Relaxed surfaces of Zr2BN (P4/mmm)

Miller indices refer to the conventional cell with roughly a = 3.3 Å, c = 4.7 Å. A slab's termination, or an adsorbate's site, needn't be the most stable one. Unless it was free, the lattice is the bulk crystal's, which may come from another functional.

A (001) slab (3 B, 3 N and 6 Zr atoms), relaxed in r2SCAN with the first 4 atoms held:
12
Lattice="3.345 0 0 0 3.345 0 0 0 26.8446" pbc="T T F"
Zr 0 0 12.238
B 1.673 1.673 12.238
N 0 0 14.607
Zr 1.673 1.673 14.607
B 1.673 1.673 7.513
Zr 0 0 7.61
N 0 0 9.857
Zr 1.673 1.673 9.872
Zr 0 0 16.936
B 1.673 1.673 17.012
Zr 1.673 1.673 19.26
N 0 0 19.357

A (110) slab (7 B, 7 N and 14 Zr atoms), relaxed in r2SCAN:
28
Lattice="4.7306 0 0 0 4.7378 0 0 0 29.1917" pbc="T T F"
B 0 0 7.427
Zr 2.365 0 7.519
Zr 0 2.369 7.644
N 2.365 2.369 7.6
B 2.365 0 9.847
N 0 2.369 9.832
Zr 0 0 9.865
Zr 2.365 2.369 9.888
B 0 0 12.219
Zr 2.365 0 12.222
N 2.365 2.369 12.239
Zr 0 2.369 12.259
Zr 0 0 14.596
B 2.365 0 14.596
N 0 2.369 14.596
Zr 2.365 2.369 14.596
Zr 0 2.369 16.933
B 0 0 16.972
Zr 2.365 0 16.97
N 2.365 2.369 16.953
Zr 0 0 19.326
B 2.365 0 19.345
Zr 2.365 2.369 19.304
N 0 2.369 19.36
Zr 0 2.369 21.548
N 2.365 2.369 21.592
Zr 2.365 0 21.673
B 0 0 21.765
